Relaxed surfaces of Ti29N31 (P-1)

Miller indices refer to the conventional cell with roughly a = 6.7 Å, b = 6.7 Å, c = 14.0 Å, alpha = 90.0°, beta = 79.0°, gamma = 107.5°. A slab's termination, or an adsorbate's site, needn't be the most stable one. Unless it was free, the lattice is the bulk crystal's, which may come from another functional.

A (-132) slab (155 N and 145 Ti atoms), relaxed in r2SCAN:
300
Lattice="14.9075 0 0 4.7884 18.488 0 0 0 23.3646" pbc="T T F"
N 6.268 13.993 7.285
N 15.23 16.965 7.291
N 12.818 0.279 7.447
N 8.668 0.873 7.448
N 4.62 1.463 7.418
N 6.854 3.282 7.421
N 13.576 4.455 7.427
N 5.064 5.692 7.409
N 15.813 6.286 7.426
N 7.443 7.46 7.415
N 3.287 8.079 7.411
N 14.032 8.67 7.412
N 9.85 9.253 7.424
N 5.676 9.85 7.442
N 16.407 10.453 7.429
N 12.248 11.061 7.418
N 8.062 11.624 7.429
N 14.636 12.833 7.449
N 10.441 13.43 7.426
N 12.838 15.208 7.446
N 8.664 15.797 7.433
N 11.071 17.581 7.438
N 15.075 2.077 7.476
N 10.996 2.53 7.475
Ti 4.712 3.5 7.542
N 2.728 4.02 7.476
Ti 15.566 4.062 7.54
N 9.104 5.086 7.473
Ti 13.672 6.494 7.54
N 11.66 7.002 7.465
Ti 5.37 7.769 7.495
Ti 14.338 10.743 7.501
N 3.887 12.23 7.455
N 17.02 14.603 7.451
N 4.485 16.383 7.454
Ti 8.886 17.941 7.547
N 6.845 18.036 7.47
Ti 0.058 0.026 7.571
Ti 10.716 0.499 7.619
Ti 6.619 1.154 7.56
Ti 13.04 2.415 7.555
Ti 9.026 3.009 7.57
Ti 7.129 5.365 7.563
Ti 2.987 6.001 7.574
Ti 9.608 7.105 7.565
Ti 16.105 8.376 7.573
Ti 11.94 8.994 7.575
Ti 7.752 9.561 7.59
Ti 3.609 10.163 7.601
Ti 10.133 11.356 7.584
Ti 5.984 11.987 7.615
Ti 16.707 12.55 7.612
Ti 12.561 13.131 7.598
Ti 8.323 13.705 7.595
Ti 4.227 14.293 7.621
Ti 14.931 14.972 7.615
Ti 10.751 15.506 7.589
Ti 6.562 16.009 7.611
Ti 17.279 16.679 7.603
Ti 13.189 17.259 7.617
Ti 4.38 1.498 9.471
Ti 15.278 2.087 9.525
N 13.111 2.377 9.54
Ti 11.035 2.786 9.537
N 4.774 3.574 9.54
N 15.509 4.168 9.536
Ti 13.346 4.476 9.462
Ti 9.319 5.074 9.537
N 13.724 6.55 9.54
Ti 11.628 6.769 9.522
N 5.37 7.741 9.453
N 14.33 10.722 9.459
N 8.409 13.715 9.542
N 17.367 16.695 9.543
N 8.935 17.883 9.544
Ti 6.902 18.288 9.531
Ti 12.76 0.271 9.567
N 10.75 0.64 9.585
Ti 8.719 0.834 9.596
N 6.566 1.189 9.551
N 2.379 1.8 9.646
N 8.946 2.976 9.554
Ti 6.853 3.265 9.55
Ti 2.695 3.786 9.551
N 11.34 4.778 9.649
N 7.148 5.356 9.554
Ti 5.047 5.709 9.595
N 2.979 5.963 9.567
Ti 15.812 6.243 9.557
N 9.555 7.158 9.555
Ti 7.434 7.442 9.602
Ti 3.316 8.07 9.633
N 16.102 8.345 9.562
Ti 14.013 8.678 9.59
N 11.938 8.947 9.571
Ti 9.862 9.241 9.583
N 7.76 9.544 9.573
N 3.594 10.158 9.587
Ti 16.381 10.427 9.641
Ti 12.278 11.05 9.64
N 10.144 11.332 9.573
Ti 8.008 11.686 9.585
N 5.965 11.873 9.576
Ti 3.96 12.264 9.61
N 16.712 12.53 9.584
N 12.563 13.136 9.597
Ti 10.515 13.399 9.59
N 4.133 14.318 9.58
Ti 16.928 14.68 9.605
N 14.907 14.855 9.579
Ti 12.908 15.24 9.603
N 10.748 15.509 9.568
Ti 8.582 15.774 9.572
N 6.59 16.144 9.583
Ti 4.584 16.337 9.582
N 13.082 17.298 9.578
Ti 10.991 17.619 9.579
N 19.693 18.483 9.553
Ti 5.662 9.763 9.653
Ti 14.591 12.747 9.668
N 4.472 1.47 11.615
N 13.435 4.447 11.612
Ti 8.289 13.728 11.561
Ti 4.222 14.337 11.637
Ti 17.269 16.703 11.561
Ti 13.177 17.306 11.633
Ti 0 0 11.682
N 12.832 0.304 11.688
Ti 10.744 0.516 11.674
N 8.645 0.904 11.688
Ti 6.519 1.182 11.732
N 15.21 2.072 11.673
Ti 13.11 2.456 11.697
N 11.033 2.678 11.675
Ti 8.971 2.992 11.661
N 6.868 3.283 11.663
Ti 4.752 3.467 11.677
N 2.68 3.884 11.665
Ti 15.474 4.151 11.728
N 9.251 5.062 11.669
Ti 7.092 5.43 11.688
N 5.053 5.593 11.664
Ti 3.039 6.007 11.675
N 15.809 6.263 11.661
Ti 13.691 6.453 11.687
N 11.663 6.867 11.666
Ti 9.612 7.123 11.656
N 7.533 7.446 11.672
N 3.209 8.053 11.677
Ti 16.019 8.417 11.685
N 13.992 8.576 11.671
Ti 12.01 9 11.691
N 9.848 9.244 11.682
Ti 7.685 9.488 11.674
N 5.704 9.912 11.694
Ti 3.677 10.071 11.679
N 16.487 10.435 11.688
N 12.163 11.042 11.693
Ti 10.084 11.365 11.709
N 8.033 11.621 11.699
Ti 6.005 12.035 11.678
N 3.887 12.225 11.703
Ti 16.657 12.481 11.69
N 14.643 12.895 11.7
Ti 12.604 13.058 11.677
N 10.444 13.426 11.695
N 17.015 14.604 11.7
Ti 14.944 15.021 11.688
N 12.828 15.205 11.702
Ti 10.725 15.496 11.703
N 8.662 15.81 11.689
Ti 6.586 16.033 11.667
N 4.486 16.416 11.691
N 15.224 17.018 11.75
N 11.051 17.584 11.677
Ti 8.952 17.972 11.69
N 6.864 18.184 11.676
Ti 2.427 1.785 11.804
Ti 11.407 4.76 11.804
N 6.261 14.041 11.752
Ti 5.105 5.741 13.697
Ti 7.418 7.438 13.725
Ti 3.314 8.061 13.724
Ti 14.034 8.725 13.712
Ti 16.38 10.418 13.731
N 8.355 13.71 13.716
N 17.317 16.688 13.718
N 0.003 0.005 13.812
Ti 12.794 0.2 13.834
N 10.761 0.605 13.82
Ti 8.705 0.869 13.785
N 6.613 1.19 13.786
N 2.329 1.793 13.821
Ti 15.112 2.151 13.782
N 13.106 2.344 13.782
Ti 11.114 2.714 13.793
N 8.948 2.979 13.796
Ti 6.788 3.248 13.761
N 4.789 3.634 13.786
Ti 2.768 3.808 13.76
N 15.563 4.17 13.785
N 11.287 4.773 13.823
Ti 9.181 5.089 13.775
N 7.133 5.352 13.768
N 2.984 5.958 13.78
Ti 15.736 6.224 13.755
N 13.731 6.615 13.788
Ti 11.688 6.802 13.779
N 9.552 7.156 13.792
N 16.102 8.33 13.777
N 11.935 8.944 13.791
Ti 9.834 9.247 13.782
N 7.758 9.541 13.794
Ti 5.683 9.81 13.775
N 3.594 10.143 13.802
Ti 12.262 11.046 13.763
N 10.141 11.33 13.81
Ti 8.068 11.719 13.842
N 5.972 11.938 13.825
Ti 3.884 12.245 13.808
N 16.717 12.525 13.797
Ti 14.649 12.779 13.77
N 12.547 13.132 13.811
Ti 10.377 13.414 13.827
N 4.187 14.32 13.829
Ti 17.001 14.702 13.814
N 14.922 14.914 13.824
Ti 12.843 15.223 13.815
N 10.75 15.512 13.811
Ti 8.661 15.702 13.828
N 6.585 16.111 13.824
Ti 4.418 16.401 13.84
N 13.13 17.299 13.814
Ti 10.977 17.654 13.768
N 8.946 17.848 13.78
Ti 6.936 18.217 13.798
N 5.366 7.766 13.905
N 14.326 10.747 13.912
Ti 6.35 14.012 13.902
Ti 15.316 16.99 13.893
Ti 6.507 1.229 15.748
Ti 4.765 3.516 15.749
Ti 15.469 4.195 15.744
Ti 13.712 6.501 15.749
Ti 8.98 17.989 15.746
Ti 10.81 0.547 15.818
Ti 2.417 1.809 15.761
Ti 13.134 2.479 15.754
Ti 8.945 2.982 15.775
Ti 11.373 4.783 15.77
Ti 7.135 5.357 15.767
Ti 2.989 5.938 15.753
Ti 9.563 7.132 15.78
Ti 16.087 8.325 15.763
Ti 11.944 8.927 15.775
Ti 7.756 9.494 15.79
Ti 3.591 10.112 15.792
Ti 10.088 11.383 15.8
Ti 6.024 11.994 15.825
Ti 16.709 12.487 15.791
Ti 12.567 13.123 15.801
Ti 4.13 14.426 15.825
Ti 14.984 14.988 15.823
Ti 10.67 15.479 15.795
Ti 6.656 16.073 15.81
Ti 13.077 17.334 15.804
Ti 19.637 18.462 15.794
N 12.851 0.452 15.894
N 8.625 0.907 15.927
N 15.21 2.105 15.911
N 11.032 2.691 15.932
N 6.858 3.28 15.919
N 2.676 3.886 15.913
N 9.254 5.058 15.939
N 5.059 5.655 15.916
N 15.809 6.258 15.909
N 11.634 6.864 15.936
N 7.448 7.427 15.946
Ti 5.358 7.745 15.864
N 3.289 8.035 15.936
N 14.02 8.638 15.922
N 9.846 9.235 15.941
Ti 14.326 10.719 15.87
N 12.253 11.028 15.949
N 8.036 11.486 15.9
N 3.883 12.202 15.939
N 10.592 13.402 15.891
N 6.12 14.033 15.937
N 16.968 14.468 15.888
N 12.841 15.206 15.943
N 8.7 15.958 15.89
N 4.62 16.411 15.889
N 15.076 17.025 15.947
N 11.028 17.615 15.917
N 6.878 18.209 15.918
N 5.664 9.818 15.952
N 16.409 10.409 15.953
N 14.632 12.796 15.955
N 4.466 1.524 16.073
N 13.428 4.495 16.079

A (101) slab (62 N and 58 Ti atoms), relaxed in r2SCAN with the first 46 atoms held:
120
Lattice="6.6682 0 0 2.0086 14.1606 0 0 0 26.7685" pbc="T T F"
N 4.011 6.358 11.093
N 1.348 7.674 11.228
Ti 6.058 7.02 11.275
Ti 3.314 8.266 11.5
N 5.353 8.983 11.495
Ti 7.397 9.573 11.622
N 2.697 10.298 11.694
Ti 4.692 10.951 11.793
N 6.687 11.605 11.893
Ti 1.987 12.33 11.964
N 4.031 12.92 12.092
Ti 6.069 13.637 12.086
Ti 1.317 0.723 12.311
N 6.028 0.069 12.359
N 3.364 1.384 12.494
Ti 5.396 2.002 12.53
N 0.694 2.721 12.698
Ti 2.702 3.312 12.751
N 4.682 4.046 12.887
Ti 6.721 4.762 12.979
N 2.024 5.29 13.076
Ti 3.899 6.054 13.184
N 5.956 6.665 13.262
N 3.417 8.029 13.506
Ti 5.481 8.656 13.588
N 7.359 9.386 13.685
Ti 2.64 9.919 13.791
N 4.694 10.633 13.869
Ti 6.67 11.395 14.041
N 2.033 11.955 14.072
Ti 4.056 12.633 14.246
N 6.023 13.293 14.211
N 1.355 0.433 14.472
Ti 7.981 13.9 14.48
Ti 3.402 1.018 14.614
N 5.367 1.759 14.67
Ti 0.707 2.387 14.783
N 2.691 3.069 14.871
Ti 4.675 3.751 14.96
N 6.684 4.379 15.072
Ti 1.98 5.119 15.129
N 4.028 5.705 15.27
Ti 6.078 6.398 15.263
N 1.368 7.006 15.531
Ti 3.335 7.665 15.496
N 5.358 8.343 15.67
N 5.527 9.881 7.351
Ti 7.318 10.61 7.529
N 2.632 11.121 7.524
Ti 4.561 11.606 7.731
N 6.693 12.374 7.725
N 4.018 13.619 7.912
N 6.015 0.814 7.958
Ti 2.017 13.059 8.032
Ti 4.019 0.107 8.182
N 3.348 2.064 8.3
Ti 1.32 1.377 8.373
N 0.69 3.374 8.499
Ti 5.384 2.633 8.555
N 4.692 4.662 8.69
Ti 2.705 3.977 8.751
Ti 6.68 5.294 8.947
N 2.017 5.972 8.868
Ti 4.004 6.62 9.134
N 6.029 7.258 9.083
Ti 5.364 9.206 9.135
Ti 1.368 7.884 9.252
N 3.355 8.555 9.295
N 7.354 9.939 9.443
Ti 2.715 10.462 9.539
N 4.676 11.264 9.675
Ti 6.727 11.976 9.846
N 2.016 12.543 9.928
Ti 3.91 13.275 10.036
N 5.969 13.905 10.081
N 1.4 1.09 10.306
Ti 3.454 1.72 10.42
N 5.361 2.434 10.508
Ti 0.66 2.976 10.625
N 2.687 3.691 10.699
Ti 4.666 4.405 10.856
N 6.687 5.014 10.893
Ti 2.005 5.704 11.065
Ti 7.382 8.933 15.668
N 2.698 9.669 15.871
Ti 4.753 10.391 15.935
N 6.697 10.934 16.056
Ti 1.921 11.648 16.139
N 3.987 12.264 16.256
Ti 1.487 0.062 16.526
N 8.089 13.611 16.481
N 3.376 0.799 16.651
Ti 5.333 1.358 16.725
N 0.7 2.061 16.85
Ti 2.699 2.817 16.93
N 4.702 3.432 17.086
Ti 6.655 4.209 17.227
N 2.014 4.771 17.313
N 6.029 6.127 17.467
Ti 1.352 6.777 17.513
Ti 4.015 5.481 17.629
Ti 5.379 8.078 17.617
N 3.356 7.43 17.678
Ti 2.688 9.396 17.808
N 7.366 8.714 17.871
Ti 6.671 10.745 18.008
N 4.694 10.007 18.065
Ti 4.073 12.01 18.193
N 2.038 11.306 18.265
Ti 8.005 13.264 18.388
Ti 3.403 0.384 18.567
N 6.041 12.583 18.6
N 3.378 13.892 18.658
Ti 0.674 1.646 18.766
N 5.371 1.057 18.858
N 2.69 2.306 19.048
Ti 4.795 3.089 19.038
N 6.743 3.564 19.241
Ti 2.058 4.083 19.246
N 3.855 4.802 19.424

A (01-3) slab (93 N and 87 Ti atoms), relaxed in r2SCAN with the first 73 atoms held:
180
Lattice="6.6666 0 0 3.3209 24.194 0 0 0 27.1031" pbc="T T F"
Ti 5.371 22.942 11.339
N 2.657 14.719 11.402
Ti 6.609 6.496 11.464
Ti 4.677 14.038 11.507
N 7.321 22.424 11.513
N 1.994 5.795 11.625
N 6.661 13.435 11.744
Ti 9.2 21.694 11.679
N 4.593 21.087 11.85
Ti 3.967 5.055 11.876
Ti 1.982 12.794 11.897
N 6.002 4.509 11.981
N 3.983 12.15 12.093
Ti 1.358 3.852 12.227
Ti 5.965 11.449 12.241
N 8.721 19.755 12.233
N 3.32 3.186 12.273
Ti 4.109 19.15 12.386
Ti 3.378 10.191 12.545
N 8.001 10.866 12.451
Ti 5.289 2.628 12.606
N 5.984 18.421 12.588
N 0.662 1.925 12.679
Ti 7.935 17.916 12.743
Ti 2.707 1.354 12.875
Ti 7.287 8.94 12.887
N 5.337 9.605 12.859
N 3.322 17.203 12.912
N 4.674 0.638 13.027
N 2.655 8.279 13.122
Ti 0 0 13.204
Ti 4.693 7.718 13.225
Ti 5.295 16.476 13.183
N 7.332 15.915 13.285
N 5.313 23.556 13.381
N 6.665 6.991 13.496
N 4.65 14.589 13.549
Ti 2.7 15.255 13.52
Ti 7.281 22.84 13.533
Ti 2.053 6.278 13.665
N 9.326 22.269 13.728
N 4.003 5.773 13.82
Ti 4.698 21.566 13.801
Ti 6.61 14.003 13.863
Ti 5.879 5.044 14.022
N 1.987 13.328 13.957
N 6.668 21.008 14.135
N 1.266 4.439 14.175
Ti 4.023 12.745 14.167
Ti 8.629 20.342 14.18
N 6.004 12.044 14.314
N 3.986 19.685 14.427
Ti 8.006 11.4 14.51
Ti 6.02 19.139 14.532
N 5.395 3.107 14.558
Ti 0.787 2.5 14.728
N 3.327 10.759 14.664
N 7.994 18.399 14.783
N 2.666 1.77 14.895
Ti 5.311 10.156 14.901
Ti 3.378 17.698 14.943
N 7.331 9.475 15.006
Ti 4.616 1.252 15.068
Ti 2.684 8.794 15.111
N 5.328 17.179 15.117
N 6.667 0.55 15.229
N 4.668 8.19 15.348
Ti 7.207 16.45 15.283
Ti 6.655 7.549 15.502
N 2.6 15.843 15.454
Ti 5.295 24.005 15.48
N 7.33 23.459 15.585
N 1.99 6.906 15.697
N 2.808 13.304 7.43
N 6.576 12.093 7.7
Ti 4.607 12.629 7.689
Ti 1.832 11.637 7.936
N 3.988 10.87 8.047
N 7.977 9.658 8.37
Ti 5.973 10.232 8.422
N 5.309 8.329 8.571
N 0.835 0.561 8.654
Ti 3.328 9.064 8.712
Ti 5.949 24.062 8.905
N 7.931 23.543 8.957
N 2.647 7.134 9.067
Ti 7.302 7.816 9.057
Ti 2.597 13.976 9.207
Ti 3.188 23.095 9.218
N 7.474 14.688 9.313
N 5.327 22.327 9.306
N 6.666 5.868 9.402
Ti 4.682 6.598 9.373
N 4.621 13.407 9.483
Ti 6.63 12.992 9.622
N 9.328 21.107 9.636
N 3.992 4.606 9.733
Ti 1.999 5.272 9.726
Ti 7.318 21.682 9.683
N 1.967 12.186 9.855
N 6.653 19.774 9.852
Ti 4.669 20.497 9.991
N 1.336 3.351 10.084
Ti 5.979 4.01 10.063
Ti 4.032 11.447 10.128
Ti 3.348 2.74 10.315
N 5.988 10.955 10.256
Ti 8.619 19.262 10.344
Ti 0.668 1.429 10.365
N 5.331 2.098 10.441
Ti 7.878 10.269 10.449
N 3.991 18.562 10.351
N 3.257 9.624 10.584
N 2.66 0.729 10.742
N 8 17.326 10.727
Ti 6.02 18.033 10.662
Ti 4.686 0.222 10.909
N 7.376 8.33 10.937
Ti 3.363 16.727 11.033
Ti 2.763 7.725 11.138
Ti 7.312 15.432 11.064
N 5.317 16.053 11.084
N 3.305 23.643 11.119
N 4.662 7.022 11.287
Ti 3.975 6.244 15.839
N 6.712 14.538 15.828
N 4.658 22.095 15.933
N 5.998 5.622 16.047
Ti 2.102 13.912 15.95
Ti 9.31 22.786 15.965
Ti 1.38 4.952 16.137
Ti 6.641 21.47 16.097
N 3.999 13.206 16.162
Ti 5.967 12.676 16.301
Ti 3.997 20.201 16.325
N 8.65 20.838 16.3
Ti 5.298 3.703 16.485
N 3.341 4.394 16.486
N 8.005 11.967 16.559
N 0.665 3.077 16.731
Ti 7.991 18.895 16.67
N 5.994 19.596 16.659
Ti 2.683 2.488 16.792
Ti 3.294 11.192 16.793
N 5.336 10.698 16.964
Ti 5.289 17.581 17.032
N 3.316 18.321 16.994
N 4.67 1.805 17.075
Ti 6.749 1.107 17.239
N 2.655 9.318 17.24
Ti 4.648 8.639 17.308
Ti 7.331 9.986 17.341
Ti 2.68 16.352 17.343
N 7.333 17.052 17.347
N 2.017 0.535 17.46
Ti 1.99 7.42 17.625
N 6.657 8.06 17.611
Ti 7.301 24.189 17.571
Ti 6.652 15.117 17.687
N 4.663 15.847 17.829
N 9.217 23.451 17.865
Ti 6.005 6.129 17.97
N 3.997 6.814 17.967
Ti 3.998 13.94 17.979
N 1.996 14.507 18.023
N 1.333 5.542 18.285
Ti 3.335 4.914 18.387
N 5.986 13.297 18.365
Ti 8.129 12.525 18.453
Ti 0.65 3.584 18.646
N 5.342 4.311 18.656
N 3.386 12.084 18.731
Ti 5.362 11.566 18.762
Ti 4.696 2.408 18.976
N 2.67 3.021 18.97
N 7.159 10.868 19.034
Ti 2.1 1.187 19.295
N 6.683 1.708 19.37
N 3.97 0.508 19.626
Ti 9.128 24.172 19.606

A (101) slab (124 N and 116 Ti atoms), relaxed in r2SCAN with the first 88 atoms held:
240
Lattice="6.6682 0 0 -2.6509 28.3212 0 0 0 27.0909" pbc="T T F"
Ti 1.297 1.344 11.506
N 3.347 2.038 11.498
Ti 3.305 15.505 11.506
N -1.312 16.198 11.498
Ti 5.395 2.623 11.64
Ti 0.735 16.784 11.64
N 0.691 3.364 11.696
N 2.7 17.524 11.696
Ti 2.7 3.992 11.809
Ti 4.708 18.152 11.809
N 4.684 4.673 11.897
N 0.024 18.834 11.897
Ti 0 5.355 11.986
Ti 2.008 19.516 11.986
N 2.008 5.983 12.098
N 4.017 20.144 12.098
Ti 3.973 6.724 12.155
Ti -0.687 20.885 12.155
N -0.648 7.309 12.296
Ti 1.403 8.003 12.289
N 1.361 21.47 12.296
Ti 3.411 22.163 12.289
Ti 5.328 9.27 12.523
Ti 0.668 23.431 12.523
N 3.361 8.61 12.557
N -1.299 22.771 12.557
N 0.683 9.948 12.696
Ti 2.714 10.508 12.728
N 2.691 24.108 12.696
Ti -1.946 24.668 12.728
N 4.69 11.27 12.9
N 0.03 25.43 12.9
Ti 0.075 11.984 12.977
Ti 2.084 26.145 12.977
N 2.025 12.517 13.083
N 4.033 26.677 13.083
Ti 3.903 13.247 13.18
Ti -0.756 27.408 13.18
N -0.701 13.874 13.262
N 1.307 28.035 13.262
N 1.419 1.077 13.506
N 3.427 15.238 13.506
Ti 3.476 1.689 13.585
Ti -1.184 15.849 13.585
N 5.351 2.453 13.693
N 0.691 16.613 13.693
Ti 0.654 2.981 13.789
Ti 2.663 17.141 13.789
N 2.693 3.696 13.881
N 4.702 17.857 13.881
Ti 4.673 4.43 14.017
Ti 0.013 18.591 14.017
N 0.013 5.022 14.071
N 2.022 19.182 14.071
Ti 1.98 5.74 14.239
Ti 3.988 19.901 14.239
N 4.011 6.358 14.275
N -0.648 20.518 14.275
N 1.348 7.674 14.41
N 3.356 21.834 14.41
Ti -0.61 7.02 14.458
Ti 1.399 21.18 14.458
Ti 3.314 8.266 14.682
N 5.353 8.983 14.677
Ti -1.345 22.427 14.682
N 0.694 23.143 14.677
Ti 0.728 9.573 14.804
Ti 2.737 23.734 14.804
N 2.697 10.298 14.876
N -1.963 24.458 14.876
Ti 4.692 10.951 14.975
Ti 0.032 25.112 14.975
N 0.019 11.605 15.075
Ti 1.987 12.33 15.146
N 2.027 25.766 15.075
Ti 3.996 26.49 15.146
N 4.031 12.92 15.274
Ti -0.599 13.637 15.269
N -0.629 27.081 15.274
Ti 1.41 27.797 15.269
N 6.028 0.069 15.541
Ti 1.317 0.723 15.493
N 1.368 14.229 15.541
Ti 3.325 14.883 15.493
N 3.364 1.384 15.676
Ti 5.396 2.002 15.712
N -1.296 15.545 15.676
Ti 0.736 16.163 15.712
N 3.519 2.945 7.341
Ti 5.319 3.664 7.521
N 0.633 4.183 7.525
N 2.862 18.419 7.557
Ti 2.579 4.659 7.729
N 4.686 5.441 7.719
Ti 4.651 19.143 7.744
N -0.036 19.657 7.727
N 2.005 6.687 7.91
Ti 1.894 20.137 7.938
N 4.025 20.91 7.929
Ti 0.033 6.1 8.002
N -0.661 8.015 8.111
N 1.351 22.158 8.113
Ti 3.973 7.363 8.202
N 3.345 9.323 8.167
Ti -0.651 21.596 8.232
N -1.317 23.51 8.161
Ti 1.38 8.641 8.381
Ti 3.354 22.803 8.383
N 0.68 10.604 8.505
N 2.685 24.76 8.509
Ti 5.314 9.898 8.574
Ti 0.661 24.077 8.581
N 4.693 11.904 8.701
N 0.03 26.064 8.709
Ti 2.714 11.159 8.76
Ti -1.943 25.319 8.759
N 2.026 13.19 8.893
N 4.025 27.355 8.897
Ti 0.035 12.52 8.956
Ti 2.036 26.672 8.965
N 4.017 0.317 9.089
Ti 3.359 2.264 9.133
N -0.643 14.501 9.076
Ti 6.021 0.969 9.246
Ti 4.001 13.83 9.157
Ti -0.654 27.985 9.159
N 1.348 1.615 9.302
Ti 1.359 15.161 9.253
N 3.363 15.788 9.28
Ti 2.697 17.734 9.351
N 5.361 2.971 9.453
Ti 0.72 3.536 9.542
Ti -1.292 16.399 9.526
N 0.696 17.088 9.489
N 4.689 18.477 9.645
N 2.674 4.312 9.682
Ti 4.678 4.924 9.836
Ti 0.046 19.012 9.751
N 0.007 5.684 9.918
N 2.007 19.809 9.878
Ti 2.042 6.387 10.043
N 3.999 6.944 10.118
Ti 4.055 20.529 10.051
N -0.654 21.087 10.127
Ti 5.888 7.682 10.243
Ti 1.237 21.821 10.238
N 1.295 8.292 10.289
N 3.297 22.449 10.286
N 5.399 9.64 10.512
N 0.741 23.795 10.513
Ti 0.796 10.252 10.631
Ti 2.797 24.422 10.633
N 2.688 10.967 10.713
N -1.974 25.131 10.712
Ti 4.634 11.515 10.829
Ti -0.025 25.67 10.84
N 0.022 12.234 10.896
N 2.025 26.399 10.901
Ti 2.009 12.966 11.09
N 4.027 13.548 11.112
Ti 4.011 27.125 11.1
N -0.635 27.707 11.109
N 6.007 0.726 11.206
N 1.351 14.887 11.208
Ti 4.032 0.085 11.282
Ti -0.618 14.221 11.278
N 0.693 2.728 15.875
Ti 2.709 3.338 15.914
N 2.699 16.881 15.889
Ti 4.699 17.488 15.921
N 4.689 4.052 16.075
Ti 0.049 4.766 16.146
N 0.027 18.21 16.066
Ti 2.062 18.928 16.142
N 2.017 5.312 16.262
N 4.024 19.474 16.256
Ti -0.742 20.192 16.343
Ti 3.917 6.05 16.355
N 5.972 6.66 16.467
N 1.313 20.815 16.461
N 3.407 8.003 16.691
Ti 5.466 8.648 16.739
N -1.244 22.165 16.688
Ti 0.817 22.793 16.734
N 0.699 9.346 16.84
N 2.709 23.522 16.84
Ti 2.652 9.908 16.931
Ti -2.003 24.093 16.921
N 4.696 10.614 17.064
N 0.049 24.802 17.094
Ti -0.015 11.402 17.183
Ti 2.009 25.602 17.23
N 2.017 11.938 17.273
N 4.041 26.122 17.325
Ti 4.106 12.627 17.375
N -0.652 13.334 17.431
N 1.371 27.511 17.477
Ti 3.362 28.175 17.525
Ti 3.373 1.127 17.635
Ti -0.636 26.858 17.633
N 1.349 0.486 17.689
Ti 1.275 13.958 17.729
Ti -1.256 15.297 17.651
Ti 0.699 2.458 17.825
N 3.364 14.592 17.821
N 5.361 1.774 17.896
N 0.682 15.948 17.881
Ti 2.697 16.652 17.855
Ti 4.672 3.779 18.02
Ti -0.01 17.937 18.01
N 2.688 3.086 18.081
N 4.699 17.257 18.088
Ti 1.996 5.118 18.214
Ti 4.007 19.275 18.211
N 0.018 4.38 18.275
N 2.026 18.531 18.278
Ti 6.058 6.376 18.396
Ti 1.4 20.525 18.392
N 4.029 5.69 18.472
N -0.632 19.849 18.467
Ti 3.345 7.66 18.6
Ti -1.301 21.798 18.585
Ti 2.709 23.006 18.737
N 1.363 6.95 18.815
Ti 0.714 8.883 18.75
N 3.37 21.098 18.813
N 5.36 8.296 18.854
N 0.707 22.447 18.856
N 2.689 9.589 19.05
Ti 4.765 10.308 19.013
N -1.967 23.695 19.042
Ti 0.164 24.464 19.039
N 0.054 10.781 19.201
Ti 1.918 11.488 19.2
N 2.095 24.942 19.247
Ti 4.075 25.46 19.239
N 3.951 12.15 19.441
N -0.8 26.183 19.421
N 1.596 13.442 19.658
Ti 3.332 13.878 19.694
